Relaxed surfaces of PrPd5Cu2 (I4/mmm)

Miller indices refer to the conventional cell with roughly a = 4.1 Å, c = 14.3 Å. A slab's termination, or an adsorbate's site, needn't be the most stable one. Unless it was free, the lattice is the bulk crystal's, which may come from another functional.

A (114) slab (10 Cu, 25 Pd and 5 Pr atoms), relaxed in PBEsol:
40
Lattice="5.9151 0 0 2.9575 9.211 0 0 0 24.9826" pbc="T T F"
Pr 5.915 3.483 7.81
Pd 1.501 0.949 7.874
Pd 4.414 0.949 7.873
Cu 5.915 7.992 7.955
Cu 2.958 8.078 7.994
Pd 2.957 3.537 8.108
Pd 4.402 5.937 8.194
Pd 7.428 5.936 8.194
Pd 4.435 8.261 10.053
Pd 7.395 8.261 10.053
Pr 2.958 1.58 10.243
Pd 5.915 1.611 10.183
Cu 5.915 6.216 10.228
Cu 2.957 6.122 10.258
Pd 1.411 4.076 10.389
Pd 4.504 4.076 10.389
Pd 4.439 6.413 12.32
Pd 7.391 6.414 12.32
Cu 2.957 4.338 12.458
Cu 5.915 4.303 12.525
Pr 2.958 8.926 12.491
Pd 5.915 8.926 12.491
Pd 1.481 2.227 12.663
Pd 4.434 2.227 12.663
Pd 1.547 4.565 14.594
Pd 4.368 4.564 14.594
Cu 5.915 2.518 14.725
Pr 5.915 7.061 14.739
Cu 2.958 2.425 14.754
Pd 2.958 7.03 14.8
Pd 1.477 0.38 14.929
Pd 4.438 0.38 14.93
Pd 1.445 2.704 16.788
Pd 4.471 2.704 16.789
Pd 5.915 5.103 16.874
Cu 2.958 0.648 17.027
Cu 5.915 0.563 16.989
Pd 4.459 7.692 17.109
Pd 7.371 7.692 17.109
Pr 2.958 5.157 17.172

A (001) slab (4 Cu, 10 Pd and 2 Pr atoms), relaxed in PBEsol with the first 6 atoms held:
16
Lattice="4.1826 0 0 0 4.1826 0 0 0 27.6407" pbc="T T F"
Cu 0 0 11.333
Cu 2.091 2.091 11.287
Pd 2.091 0 12.8
Pd 0 2.091 12.8
Pd 0 0 14.841
Pr 2.091 2.091 14.841
Pr 0 0 7.721
Pd 2.091 2.091 8.052
Pd 2.091 0 9.807
Pd 0 2.091 9.807
Pd 2.091 0 16.886
Pd 0 2.091 16.886
Cu 0 0 18.357
Cu 2.091 2.091 18.395
Pd 2.091 0 19.824
Pd 0 2.091 19.824

A (112) slab (16 Cu, 40 Pd and 8 Pr atoms), relaxed in PBEsol:
64
Lattice="5.9151 0 0 0 15.3104 0 0 0 26.4894" pbc="T T F"
Cu 0 9.557 7.992
Cu 2.958 9.769 8.022
Pd 1.554 7.705 8.656
Pd 4.361 7.705 8.656
Pd 1.509 0.136 8.818
Pd 4.406 0.136 8.818
Pr 0 5.271 8.922
Pr 0 13.033 8.995
Pd 2.958 5.359 9.222
Pd 2.958 13.077 9.304
Pd 1.507 2.886 9.662
Pd 4.408 2.886 9.662
Pd 1.433 10.62 9.79
Pd 4.482 10.62 9.79
Cu 0 8.613 10.479
Cu 2.958 8.601 10.548
Cu 2.958 0.983 10.696
Cu 0 1.074 10.651
Pd 1.423 6.6 11.24
Pd 4.492 6.6 11.24
Pd 1.416 14.334 11.356
Pd 4.499 14.334 11.356
Pd 0 4.15 11.748
Pr 2.958 4.145 11.831
Pd 0 11.933 11.85
Pr 2.958 11.897 11.919
Pd 1.464 9.434 12.441
Pd 4.451 9.434 12.441
Pd 1.476 1.781 12.597
Pd 4.439 1.781 12.597
Cu 2.958 7.496 13.135
Cu 0 7.479 13.202
Cu 2.958 15.143 13.287
Cu 0 15.126 13.354
Pd 1.482 5.531 13.892
Pd 4.433 5.531 13.892
Pd 1.494 13.188 14.048
Pd 4.421 13.188 14.048
Pr 0 10.726 14.57
Pd 2.958 10.689 14.639
Pr 0 3.167 14.659
Pd 2.958 3.162 14.742
Pd 1.541 8.289 15.133
Pd 4.374 8.289 15.133
Pd 1.534 0.712 15.25
Pd 4.381 0.712 15.25
Cu 2.958 6.238 15.839
Cu 0 6.329 15.793
Cu 0 14.021 15.941
Cu 2.958 14.009 16.011
Pd 1.524 12.002 16.7
Pd 4.391 12.002 16.7
Pd 1.451 4.426 16.828
Pd 4.464 4.426 16.828
Pd 0 9.545 17.186
Pd 0 1.953 17.268
Pr 2.958 9.589 17.494
Pr 2.958 2.041 17.567
Pd 1.449 7.176 17.672
Pd 4.466 7.176 17.672
Pd 1.404 14.917 17.834
Pd 4.511 14.917 17.834
Cu 0 12.853 18.467
Cu 2.958 13.065 18.498

A (116) slab (24 Cu, 60 Pd and 12 Pr atoms), relaxed in PBEsol:
96
Lattice="5.9151 0 0 0 22.6784 0 0 0 26.6097" pbc="T T F"
Pr 0 0.113 7.86
Pd 2.958 0.325 8.159
Pd 1.45 2.518 8.431
Pd 4.465 2.518 8.431
Cu 0 4.598 8.576
Cu 2.958 4.627 8.674
Pd 1.484 13.648 8.701
Pd 4.431 13.648 8.701
Cu 0 15.689 8.809
Pd 1.465 6.68 8.926
Pd 4.45 6.68 8.926
Cu 2.958 15.724 8.878
Pd 1.45 17.801 9.089
Pd 4.465 17.801 9.089
Pr 2.958 9.165 9.406
Pr 2.958 20.25 9.394
Pd 0 20.335 9.646
Pd 0 9.081 9.725
Pd 1.419 11.392 10.317
Pd 4.496 11.392 10.317
Cu 2.958 2.075 10.437
Pd 1.43 22.662 10.351
Pd 4.485 22.662 10.351
Cu 0 2.161 10.496
Pd 1.471 4.235 10.686
Pd 4.444 4.235 10.686
Cu 2.958 13.418 10.709
Cu 0 13.503 10.751
Pd 1.477 15.557 10.925
Pd 4.438 15.557 10.925
Pd 2.958 6.753 11.305
Pr 0 6.698 11.36
Pr 0 18.008 11.545
Pd 2.958 18.045 11.485
Pd 1.546 9.125 12.078
Pd 4.369 9.125 12.078
Pd 1.53 20.437 12.058
Pd 4.385 20.437 12.058
Cu 0 11.151 12.445
Cu 2.958 11.25 12.377
Cu 2.958 22.544 12.443
Cu 0 22.472 12.477
Pd 1.481 1.935 12.561
Pd 4.435 1.935 12.561
Pd 1.486 13.289 12.793
Pd 4.429 13.289 12.793
Pd 0 4.384 13.185
Pr 2.958 4.389 13.181
Pd 0 15.749 13.424
Pr 2.958 15.743 13.428
Pd 1.486 6.844 13.817
Pd 4.429 6.844 13.817
Pd 1.481 18.198 14.049
Pd 4.435 18.198 14.049
Cu 0 20.339 14.132
Cu 2.958 8.882 14.233
Cu 0 8.982 14.165
Cu 2.958 20.267 14.167
Pd 1.546 11.007 14.531
Pd 4.369 11.007 14.531
Pd 1.53 22.374 14.552
Pd 4.385 22.374 14.552
Pr 0 2.125 15.065
Pd 2.958 2.087 15.125
Pr 0 13.435 15.25
Pd 2.958 13.38 15.305
Pd 1.477 4.576 15.684
Pd 4.438 4.576 15.684
Cu 0 6.629 15.858
Cu 2.958 6.714 15.9
Pd 1.471 15.897 15.924
Pd 4.444 15.897 15.924
Cu 0 17.972 16.114
Cu 2.958 18.058 16.172
Pd 1.419 8.741 16.292
Pd 4.496 8.741 16.292
Pd 1.43 20.149 16.259
Pd 4.485 20.149 16.259
Pd 0 11.052 16.885
Pd 0 22.476 16.963
Pr 2.958 10.968 17.204
Pr 2.958 22.561 17.216
Pd 1.45 2.332 17.521
Pd 4.465 2.332 17.521
Cu 2.958 4.408 17.732
Pd 1.465 13.452 17.684
Pd 4.45 13.452 17.684
Cu 0 4.443 17.8
Pd 1.484 6.485 17.908
Pd 4.431 6.485 17.908
Cu 2.958 15.505 17.935
Cu 0 15.535 18.033
Pd 1.45 17.614 18.178
Pd 4.465 17.614 18.178
Pd 2.958 19.808 18.45
Pr 0 20.02 18.749

A (100) slab (10 Cu, 25 Pd and 5 Pr atoms), relaxed in PBEsol:
40
Lattice="4.1826 0 0 0 14.1216 0 0 0 23.9252" pbc="T T F"
Pr 0 0 7.647
Cu 0 3.586 7.818
Pd 2.091 5.023 7.842
Pd 2.091 9.098 7.842
Cu 0 10.535 7.818
Pd 2.091 2.073 7.924
Pd 0 7.061 7.872
Pd 2.091 12.048 7.924
Pd 2.091 0 9.775
Pd 0 1.994 9.831
Pr 2.091 7.061 9.841
Pd 0 12.127 9.831
Cu 2.091 3.54 9.926
Pd 0 5.02 9.908
Pd 0 9.102 9.908
Cu 2.091 10.581 9.926
Pr 0 0 11.963
Pd 2.091 2.006 11.963
Cu 0 3.514 11.963
Pd 2.091 5.045 11.963
Pd 0 7.061 11.963
Pd 2.091 9.076 11.963
Cu 0 10.608 11.963
Pd 2.091 12.115 11.963
Cu 2.091 3.54 13.999
Pd 0 5.02 14.017
Pd 0 9.102 14.017
Cu 2.091 10.581 13.999
Pd 0 1.994 14.094
Pr 2.091 7.061 14.084
Pd 0 12.127 14.094
Pd 2.091 0 14.15
Pd 2.091 2.073 16.001
Pd 2.091 12.048 16.001
Cu 0 3.586 16.107
Pd 2.091 5.023 16.083
Pd 0 7.061 16.053
Pd 2.091 9.098 16.083
Cu 0 10.535 16.107
Pr 0 0 16.278
